Computed properties of Pb4SrTe5 (R-3m)

This crystal was built from Ba4SrTe5 (R-3m; itself a constructed crystal) by replacing Ba by Pb.

r2SCAN: meta-GGA DFT (VASP), gave the structure
HSE06: hybrid DFT (VASP), at the r2SCAN geometry
PBEsol: plane-wave DFT (VASP), relaxed for itself
PET-MAD-S 1.6: machine-learned potential, relaxed for itself

Computing times, on virtual CPUs of a shared Intel Xeon server
Method | k-points | One run
r2SCAN (VASP) | 6×6×6 | 3.5 min on 8 CPUs
PBEsol (VASP) | 6×6×6 | 2.1 min on 4 CPUs
MVS (VASP) | 6×6×6 | 8.5 min on 4 CPUs
HSE06 (VASP) | 3×3×3 | 6.9 min on 16 CPUs
PET-MAD-S 1.6 | n/a | under 1 s on 1 CPU
One run is the wall time to compute the 10-atom cell from scratch, at fixed geometry with those k-points, plus any analysis of its bands, orbitals and charges, which differs between methods.

Spin-orbit coupling is left out of the properties listed below, though the crystal holds Pb and Te.

The crystal is trigonal (R-3m). Its primitive cell in extended XYZ format, in Å:
10
Lattice="-4.6486 0 0 2.3243 -4.0258 0 2.3243 1.342 19.0047" pbc="T T T"
Sr 0 0 0
Te 2.324 -1.342 9.502
Te 0 0 5.752
Te 0 -2.684 13.253
Te 0 0 17.026
Te 0 -2.684 1.978
Pb 0 0 11.377
Pb 0 -2.684 7.627
Pb -2.324 -1.342 3.875
Pb 2.324 -1.342 15.13

Sr has 6 Te at 3.33 Å.

Property | Method and value
Band gap (eV) | r2SCAN gives 1.32, HSE06 gives 1.47, PBEsol gives 0.89
Formation energy (eV/atom) | r2SCAN gives −0.807, PBEsol gives −0.634, PET-MAD-S 1.6 gives −0.822
Volume per atom (Å³) | r2SCAN gives 35.57, PBEsol gives 34.08, PET-MAD-S 1.6 gives 35.54
Bulk modulus (GPa) | PET-MAD-S 1.6 gives 38
Harmonic-mean electron mass (m_e) | r2SCAN gives 0.198, PBEsol gives 0.156
Harmonic-mean hole mass (m_e) | r2SCAN gives 0.19, PBEsol gives 0.17

In r2SCAN the gap is direct; the valence edge is mainly Te p and Pb s; the conduction edge is mainly Pb p and Te s.

At 0 K, PET-MAD-S 1.6 finds no imaginary vibration in a supercell of 40 atoms.